Relaxed surfaces of Ba2MoO4 (I4/mmm)

Miller indices refer to the conventional cell with roughly a = 4.2 Å, c = 13.4 Å. A slab's termination, or an adsorbate's site, needn't be the most stable one. Unless it was free, the lattice is the bulk crystal's, which may come from another functional.

A (001) slab (8 Ba, 4 Mo and 16 O atoms), relaxed in RPBE:
28
Lattice="4.0532 0 0 0 8.2052 0 0 0 26.9133" pbc="T T F"
O 0 4.1 7.928
O 0 8.203 7.928
Ba 2.027 2.05 8.006
Ba 2.027 6.152 8.006
O 0 2.049 9.992
Mo 0 4.101 9.998
O 2.027 4.1 10
O 0 6.152 9.992
Mo 0 8.203 9.998
O 2.027 8.203 10
Ba 2.027 2.049 12.039
Ba 2.027 6.152 12.039
O 0 4.101 12.134
O 0 8.203 12.134
O 2.027 2.048 14.779
O 2.027 6.151 14.779
Ba 0 4.1 14.875
Ba 0 8.202 14.875
O 0 2.049 16.913
Mo 2.027 2.048 16.915
O 2.027 4.1 16.921
O 0 6.151 16.913
Mo 2.027 6.151 16.915
O 2.027 8.202 16.921
Ba 0 4.099 18.908
Ba 0 8.202 18.908
O 2.027 2.049 18.985
O 2.027 6.152 18.985

A (001) slab with O added as an adsorbate (16 Ba, 8 Mo and 33 O atoms, net moment 4.1 μB), relaxed in RPBE with the first 36 atoms held:
57
Lattice="8.1065 0 0 0 8.2052 0 0 0 26.9133" pbc="T T F"
O 0 4.1 6.678
O 4.053 4.1 6.678
O 0 8.203 6.678
O 4.053 8.203 6.678
Ba 2.027 2.05 6.756
Ba 6.08 2.05 6.756
Ba 2.027 6.152 6.756
Ba 6.08 6.152 6.756
O 0 2.049 8.742
O 4.053 2.049 8.742
Mo 0 4.101 8.748
Mo 4.053 4.101 8.748
O 0 6.152 8.742
O 4.053 6.152 8.742
Mo 0 8.203 8.748
Mo 4.053 8.203 8.748
O 2.027 4.1 8.75
O 6.08 4.1 8.75
O 2.027 8.203 8.75
O 6.08 8.203 8.75
Ba 2.027 2.049 10.789
Ba 6.08 2.049 10.789
Ba 2.027 6.152 10.789
Ba 6.08 6.152 10.789
O 0 4.101 10.884
O 4.053 4.101 10.884
O 0 8.203 10.884
O 4.053 8.203 10.884
O 2.027 2.048 13.529
O 6.08 2.048 13.529
O 2.027 6.151 13.529
O 6.08 6.151 13.529
Ba 0 4.1 13.625
Ba 4.053 4.1 13.625
Ba 0 8.202 13.625
Ba 4.053 8.202 13.625
O 2.03 8.202 15.503
O 6.075 8.202 15.502
O 0 2.045 15.558
O 4.053 2.044 15.584
Mo 2.031 2.094 15.62
Mo 6.076 2.093 15.62
Mo 2.031 6.106 15.62
Mo 6.076 6.106 15.62
O 0 6.154 15.558
O 4.053 6.155 15.584
O 2.033 4.1 15.676
O 6.074 4.1 15.675
Ba 0 8.202 17.524
O 2.001 1.828 17.569
O 6.105 1.828 17.569
O 2.001 6.371 17.568
O 6.105 6.372 17.569
Ba 4.053 8.202 17.601
Ba 2.032 4.1 18.769
Ba 6.07 4.1 18.769
O 4.051 4.1 19.775

A (001) slab with O added as an adsorbate (16 Ba, 8 Mo and 33 O atoms, net moment 0.1 μB), relaxed in RPBE with the first 36 atoms held:
57
Lattice="8.1065 0 0 0 8.2052 0 0 0 26.9133" pbc="T T F"
O 0 4.1 6.678
O 4.053 4.1 6.678
O 0 8.203 6.678
O 4.053 8.203 6.678
Ba 2.027 2.05 6.756
Ba 6.08 2.05 6.756
Ba 2.027 6.152 6.756
Ba 6.08 6.152 6.756
O 0 2.049 8.742
O 4.053 2.049 8.742
Mo 0 4.101 8.748
Mo 4.053 4.101 8.748
O 0 6.152 8.742
O 4.053 6.152 8.742
Mo 0 8.203 8.748
Mo 4.053 8.203 8.748
O 2.027 4.1 8.75
O 6.08 4.1 8.75
O 2.027 8.203 8.75
O 6.08 8.203 8.75
Ba 2.027 2.049 10.789
Ba 6.08 2.049 10.789
Ba 2.027 6.152 10.789
Ba 6.08 6.152 10.789
O 0 4.101 10.884
O 4.053 4.101 10.884
O 0 8.203 10.884
O 4.053 8.203 10.884
O 2.027 2.048 13.529
O 6.08 2.048 13.529
O 2.027 6.151 13.529
O 6.08 6.151 13.529
Ba 0 4.1 13.625
Ba 4.053 4.1 13.625
Ba 0 8.202 13.625
Ba 4.053 8.202 13.625
O 2.025 0.025 15.511
O 4.068 6.155 15.468
O 6.056 8.188 15.517
O 4.047 2.019 15.573
Mo 6.07 2.031 15.604
O 8.077 2.079 15.588
O 6.08 4.064 15.603
Mo 2.053 6.143 15.57
Mo 6.061 6.121 15.616
Mo 1.986 2.069 15.662
O 2.03 4.142 15.666
O 0.042 6.145 15.679
Ba 4.132 0.091 17.544
O 6.035 1.849 17.547
O 2.315 6.417 17.458
O 2.003 2.03 17.638
O 6.036 6.206 17.622
Ba 7.472 3.902 17.96
Ba 0.144 7.451 18.242
Ba 2.896 4.313 18.651
O 0.83 5.201 19.456

A (001) slab (16 Ba, 8 Mo and 32 O atoms), relaxed in RPBE with the first 36 atoms held:
56
Lattice="8.1065 0 0 0 8.2052 0 0 0 26.9133" pbc="T T F"
O 0 4.1 6.678
O 4.053 4.1 6.678
O 0 8.203 6.678
O 4.053 8.203 6.678
Ba 2.027 2.05 6.756
Ba 6.08 2.05 6.756
Ba 2.027 6.152 6.756
Ba 6.08 6.152 6.756
O 0 2.049 8.742
O 4.053 2.049 8.742
Mo 0 4.101 8.748
Mo 4.053 4.101 8.748
O 0 6.152 8.742
O 4.053 6.152 8.742
Mo 0 8.203 8.748
Mo 4.053 8.203 8.748
O 2.027 4.1 8.75
O 6.08 4.1 8.75
O 2.027 8.203 8.75
O 6.08 8.203 8.75
Ba 2.027 2.049 10.789
Ba 6.08 2.049 10.789
Ba 2.027 6.152 10.789
Ba 6.08 6.152 10.789
O 0 4.101 10.884
O 4.053 4.101 10.884
O 0 8.203 10.884
O 4.053 8.203 10.884
O 2.027 2.048 13.529
O 6.08 2.048 13.529
O 2.027 6.151 13.529
O 6.08 6.151 13.529
Ba 0 4.1 13.625
Ba 4.053 4.1 13.625
Ba 0 8.202 13.625
Ba 4.053 8.202 13.625
Mo 2.025 2.048 15.66
O 4.052 2.048 15.66
Mo 6.079 2.048 15.66
O 8.105 2.047 15.659
O 2.025 4.099 15.666
O 6.079 4.099 15.666
Mo 2.024 6.151 15.66
O 4.052 6.151 15.659
Mo 6.079 6.151 15.66
O 8.105 6.151 15.659
O 2.025 8.202 15.666
O 6.079 8.202 15.667
Ba 4.044 4.099 17.643
Ba 8.098 4.099 17.647
Ba 0 8.204 17.648
Ba 4.051 8.2 17.646
O 2.026 2.048 17.728
O 6.082 2.048 17.727
O 2.028 6.151 17.728
O 6.081 6.15 17.726

A (001) slab with CO added as an adsorbate (16 Ba, 1 C, 8 Mo and 33 O atoms, net moment 0.3 μB), relaxed in RPBE with the first 36 atoms held:
58
Lattice="8.1065 0 0 0 8.2052 0 0 0 26.9133" pbc="T T F"
O 0 4.1 6.678
O 4.053 4.1 6.678
O 0 8.203 6.678
O 4.053 8.203 6.678
Ba 2.027 2.05 6.756
Ba 6.08 2.05 6.756
Ba 2.027 6.152 6.756
Ba 6.08 6.152 6.756
O 0 2.049 8.742
O 4.053 2.049 8.742
Mo 0 4.101 8.748
Mo 4.053 4.101 8.748
O 0 6.152 8.742
O 4.053 6.152 8.742
Mo 0 8.203 8.748
Mo 4.053 8.203 8.748
O 2.027 4.1 8.75
O 6.08 4.1 8.75
O 2.027 8.203 8.75
O 6.08 8.203 8.75
Ba 2.027 2.049 10.789
Ba 6.08 2.049 10.789
Ba 2.027 6.152 10.789
Ba 6.08 6.152 10.789
O 0 4.101 10.884
O 4.053 4.101 10.884
O 0 8.203 10.884
O 4.053 8.203 10.884
O 2.027 2.048 13.529
O 6.08 2.048 13.529
O 2.027 6.151 13.529
O 6.08 6.151 13.529
Ba 0 4.1 13.625
Ba 4.053 4.1 13.625
Ba 0 8.202 13.625
Ba 4.053 8.202 13.625
O 4.053 2.048 15.646
O 4.053 6.151 15.649
O 0 2.049 15.659
Mo 2.023 2.046 15.657
Mo 6.083 2.045 15.657
O 2.023 4.1 15.654
O 6.083 4.099 15.656
O 0 6.15 15.657
Mo 2.024 6.153 15.656
Mo 6.083 6.154 15.657
O 2.028 8.202 15.666
O 6.078 8.203 15.664
Ba 4.054 4.099 17.65
O 2.042 2.067 17.701
O 6.064 2.061 17.701
Ba 0 4.1 17.658
O 2.038 6.135 17.701
O 6.071 6.142 17.705
Ba 0.002 8.201 17.72
Ba 4.053 8.203 17.66
C 0.196 0.126 20.981
O 0.297 0.21 22.131

A (001) slab with CO added as an adsorbate (16 Ba, 1 C, 8 Mo and 33 O atoms, net moment 0.2 μB), relaxed in RPBE with the first 36 atoms held:
58
Lattice="8.1065 0 0 0 8.2052 0 0 0 26.9133" pbc="T T F"
O 0 4.1 6.678
O 4.053 4.1 6.678
O 0 8.203 6.678
O 4.053 8.203 6.678
Ba 2.027 2.05 6.756
Ba 6.08 2.05 6.756
Ba 2.027 6.152 6.756
Ba 6.08 6.152 6.756
O 0 2.049 8.742
O 4.053 2.049 8.742
Mo 0 4.101 8.748
Mo 4.053 4.101 8.748
O 0 6.152 8.742
O 4.053 6.152 8.742
Mo 0 8.203 8.748
Mo 4.053 8.203 8.748
O 2.027 4.1 8.75
O 6.08 4.1 8.75
O 2.027 8.203 8.75
O 6.08 8.203 8.75
Ba 2.027 2.049 10.789
Ba 6.08 2.049 10.789
Ba 2.027 6.152 10.789
Ba 6.08 6.152 10.789
O 0 4.101 10.884
O 4.053 4.101 10.884
O 0 8.203 10.884
O 4.053 8.203 10.884
O 2.027 2.048 13.529
O 6.08 2.048 13.529
O 2.027 6.151 13.529
O 6.08 6.151 13.529
Ba 0 4.1 13.625
Ba 4.053 4.1 13.625
Ba 0 8.202 13.625
Ba 4.053 8.202 13.625
Mo 2.027 2.05 15.566
O 2.027 4.107 15.615
Mo 2.027 6.147 15.65
Mo 6.08 6.156 15.647
O 6.08 0.002 15.66
O 4.057 2.048 15.663
Mo 6.08 2.047 15.681
O 8.103 2.048 15.663
O 6.08 4.098 15.675
O 0.002 6.153 15.654
O 4.051 6.153 15.654
O 2.027 8.196 15.669
O 6.08 2.04 17.686
Ba 4.075 4.169 17.729
Ba 8.085 4.169 17.729
O 2.027 6.11 17.661
Ba 4.072 8.137 17.734
Ba 8.088 8.137 17.734
O 2.027 2.22 17.806
O 6.08 6.171 17.751
C 2.027 2.132 19.21
O 2.027 0.94 19.64

A (001) slab with CO added as an adsorbate (16 Ba, 1 C, 8 Mo and 33 O atoms, net moment 0.1 μB), relaxed in RPBE with the first 36 atoms held:
58
Lattice="8.1065 0 0 0 8.2052 0 0 0 26.9133" pbc="T T F"
O 0 4.1 6.678
O 4.053 4.1 6.678
O 0 8.203 6.678
O 4.053 8.203 6.678
Ba 2.027 2.05 6.756
Ba 6.08 2.05 6.756
Ba 2.027 6.152 6.756
Ba 6.08 6.152 6.756
O 0 2.049 8.742
O 4.053 2.049 8.742
Mo 0 4.101 8.748
Mo 4.053 4.101 8.748
O 0 6.152 8.742
O 4.053 6.152 8.742
Mo 0 8.203 8.748
Mo 4.053 8.203 8.748
O 2.027 4.1 8.75
O 6.08 4.1 8.75
O 2.027 8.203 8.75
O 6.08 8.203 8.75
Ba 2.027 2.049 10.789
Ba 6.08 2.049 10.789
Ba 2.027 6.152 10.789
Ba 6.08 6.152 10.789
O 0 4.101 10.884
O 4.053 4.101 10.884
O 0 8.203 10.884
O 4.053 8.203 10.884
O 2.027 2.048 13.529
O 6.08 2.048 13.529
O 2.027 6.151 13.529
O 6.08 6.151 13.529
Ba 0 4.1 13.625
Ba 4.053 4.1 13.625
Ba 0 8.202 13.625
Ba 4.053 8.202 13.625
Mo 2.03 2.063 15.578
O 4.062 2.05 15.615
O 2.027 4.111 15.628
O 0.003 6.151 15.643
Mo 6.083 6.151 15.637
O 2.022 -0.001 15.686
Mo 6.078 2.042 15.665
O 8.103 2.054 15.683
O 6.079 4.095 15.66
Mo 2.02 6.155 15.665
O 4.048 6.153 15.655
O 6.085 8.204 15.655
O 6.031 2.044 17.657
Ba 8.105 4.061 17.735
Ba 4.149 4.185 17.677
O 2.014 6.119 17.68
Ba 7.986 8.071 17.728
O 2.225 2.204 17.83
O 6.088 6.156 17.751
Ba 4.041 8.176 17.752
C 1.623 1.89 19.077
O 2.324 1.132 19.796

A (001) slab with H added as an adsorbate (16 Ba, 1 H, 8 Mo and 32 O atoms), relaxed in RPBE with the first 36 atoms held:
57
Lattice="8.1065 0 0 0 8.2052 0 0 0 26.9133" pbc="T T F"
O 0 4.1 6.678
O 4.053 4.1 6.678
O 0 8.203 6.678
O 4.053 8.203 6.678
Ba 2.027 2.05 6.756
Ba 6.08 2.05 6.756
Ba 2.027 6.152 6.756
Ba 6.08 6.152 6.756
O 0 2.049 8.742
O 4.053 2.049 8.742
Mo 0 4.101 8.748
Mo 4.053 4.101 8.748
O 0 6.152 8.742
O 4.053 6.152 8.742
Mo 0 8.203 8.748
Mo 4.053 8.203 8.748
O 2.027 4.1 8.75
O 6.08 4.1 8.75
O 2.027 8.203 8.75
O 6.08 8.203 8.75
Ba 2.027 2.049 10.789
Ba 6.08 2.049 10.789
Ba 2.027 6.152 10.789
Ba 6.08 6.152 10.789
O 0 4.101 10.884
O 4.053 4.101 10.884
O 0 8.203 10.884
O 4.053 8.203 10.884
O 2.027 2.048 13.529
O 6.08 2.048 13.529
O 2.027 6.151 13.529
O 6.08 6.151 13.529
Ba 0 4.1 13.625
Ba 4.053 4.1 13.625
Ba 0 8.202 13.625
Ba 4.053 8.202 13.625
O 2.027 8.203 15.545
Mo 2.027 2.044 15.63
O 4.054 2.053 15.634
O 8.106 2.052 15.634
O 6.08 4.099 15.641
O 4.054 6.147 15.634
O 8.106 6.148 15.634
Mo 2.027 6.155 15.63
Mo 6.08 2.08 15.663
O 2.026 4.1 15.69
Mo 6.08 6.12 15.662
O 6.08 8.203 15.662
O 2.024 1.901 17.59
O 2.024 6.302 17.589
Ba 4.071 8.2 17.648
Ba 8.09 8.201 17.648
O 6.078 2.048 17.689
O 6.078 6.153 17.689
Ba 0.113 4.098 17.865
Ba 3.955 4.098 17.863
H 2.035 4.1 19.696

A (211) slab (12 Ba, 6 Mo and 24 O atoms, net moment 2 μB), relaxed in r2SCAN with the first 16 atoms held:
42
Lattice="7.3484 0 0 3.3394 8.434 0 0 0 26.1692" pbc="T T F"
Ba 6.668 5.243 11.182
O 6.838 0.297 11.443
Ba 3 3.786 11.704
O 5.477 2.806 12.056
Mo 7.404 2.044 12.329
O 9.074 6.261 12.329
O 1.983 1.281 12.603
Ba 4.46 0.301 12.954
O 7.97 3.79 13.215
Ba 4.132 7.279 13.476
O 6.608 6.299 13.827
O 6.866 1.319 14.101
Mo 8.536 5.536 14.101
O 3.115 4.774 14.374
Ba 5.592 3.794 14.726
O 9.102 7.283 14.987
O 8.061 2.022 7.828
Ba 3.993 5.18 8.339
O 6.518 4.16 8.703
Mo 8.33 3.475 8.814
O 10.206 7.667 8.913
O 3.059 2.918 9.11
Ba 5.525 1.66 9.308
O 8.987 5.263 9.65
Ba 1.835 0.353 9.879
O 7.701 7.829 10.394
Mo 9.552 7.006 10.507
O 8.012 2.799 10.587
O 4.169 6.153 10.754
Ba 1.952 2.253 15.112
O 4.396 1.442 15.775
Mo 6.365 0.491 16.001
O 7.999 4.983 16.089
O 4.241 8.116 16.088
Ba 6.731 7.262 16.434
Ba 3.027 5.91 17.036
O 6.974 1.975 17.413
Mo 7.56 3.715 17.444
O 5.743 4.399 17.475
O 8.907 8.091 17.599
O 2.026 3.455 17.812
Ba 4.51 2.135 18.208

A (213) slab (16 Ba, 8 Mo and 32 O atoms, net moment 0.4 μB), relaxed in r2SCAN with the first 18 atoms held:
56
Lattice="7.3484 0 0 1.1876 8.993 0 0 0 29.0311" pbc="T T F"
Ba 4.46 4.866 12.15
O 0.852 1.647 12.823
O 5.707 0.127 12.885
O 4.401 7.601 12.946
Ba 0.792 4.381 13.619
O 5.734 2.851 13.716
Mo 6.328 7.347 13.716
Ba 3.328 1.32 13.812
O 5.762 5.574 14.546
O 8.256 7.093 14.485
O 3.269 4.055 14.608
Ba 7.009 0.835 15.281
Mo 5.197 3.801 15.377
O 5.79 8.297 15.377
Ba 3.384 6.767 15.473
O 7.124 3.547 16.146
O 4.631 2.028 16.208
O 2.137 0.508 16.269
O 6.03 0.033 7.796
O 0.813 1.661 8.194
Ba 5.975 3.083 8.702
Ba 2.876 5.942 8.727
Mo 0.116 0.082 8.828
O 0.702 4.511 8.849
O 3.078 8.402 9.258
O 5.404 5.588 9.673
O 8.039 7.224 9.652
Ba 5.626 8.326 10.32
O 6.863 0.881 10.415
Ba 1.895 2.55 10.395
Mo 7.398 5.469 10.378
O 4.367 2.121 11.136
O 6.851 3.655 11.215
O 2.037 5.225 11.158
Ba 1.908 7.894 12.044
Mo 6.25 1.9 12.062
O 6.846 6.405 12.077
Ba 7.007 6.307 16.94
Ba 2.286 3.244 17.031
O 4.666 4.724 17.049
Mo 4.078 0.275 17.069
O 4.634 7.458 17.893
O 5.997 0.014 17.967
O 2.114 5.874 17.972
Ba 5.883 2.796 18.591
Ba 2.309 8.678 18.656
O 3.491 1.235 18.824
Mo 4.107 5.702 18.761
O 6.119 5.57 19.47
O 3.512 3.885 19.582
O 0.944 2.379 19.751
O 3.42 6.804 20.266
Ba 5.61 8.08 20.299
Mo 2.734 2.24 20.363
Ba 1.288 5.222 20.355
O 3.249 1.274 21.729

A (213) slab (16 Ba, 8 Mo and 32 O atoms, net moment 1.9 μB), relaxed in r2SCAN with the first 21 atoms held:
56
Lattice="7.3484 0 0 1.1876 8.993 0 0 0 29.7657" pbc="T T F"
Ba 7.009 0.835 12.692
Mo 5.197 3.801 12.789
O 5.79 8.297 12.789
Ba 3.384 6.767 12.885
O 4.631 2.028 13.619
O 7.124 3.547 13.558
O 2.137 0.508 13.681
Ba 7.065 6.282 14.354
Mo 4.065 0.254 14.45
Ba 2.252 3.22 14.546
O 4.659 4.751 14.45
O 5.992 0.001 15.219
O 2.193 5.955 15.342
O 4.686 7.474 15.281
Ba 5.933 2.735 16.015
O 3.527 1.205 16.112
Mo 4.121 5.701 16.112
Ba 2.308 8.667 16.208
O 3.555 3.928 16.942
O 6.048 5.447 16.881
O 1.061 2.409 17.004
Ba 5.661 8.571 8.083
O 7.091 3.372 8.59
O 4.598 2.009 8.807
Mo 6.463 1.943 9.416
O 6.879 6.457 9.412
Ba 4.797 4.774 9.451
Ba 1.881 7.915 9.516
O 4.406 7.619 10.23
O 5.763 0.098 10.303
O 0.837 1.429 10.356
Ba 0.794 4.368 11.02
O 5.826 2.842 11.113
Mo 6.341 7.327 11.095
Ba 3.378 1.356 11.204
O 3.294 4.069 11.897
O 5.774 5.549 11.903
O 0.955 7.034 11.851
Ba 1.206 5.176 17.748
Ba 5.9 8.19 17.703
Mo 2.98 2.167 17.79
O 3.559 6.604 17.76
O 2.326 0.402 18.646
O 1.232 7.834 18.569
O 4.865 1.862 18.742
Ba 4.821 4.777 19.34
Ba 7.331 1.59 19.428
O 2.448 3.239 19.549
Mo 2.887 7.701 19.571
O 4.665 7.437 20.055
O 7.216 4.119 20.403
O 2.346 5.913 20.38
Mo 1.629 4.262 20.977
O 2.39 8.837 20.971
Ba 3.397 1.1 21.06
O 2.228 3.254 22.307
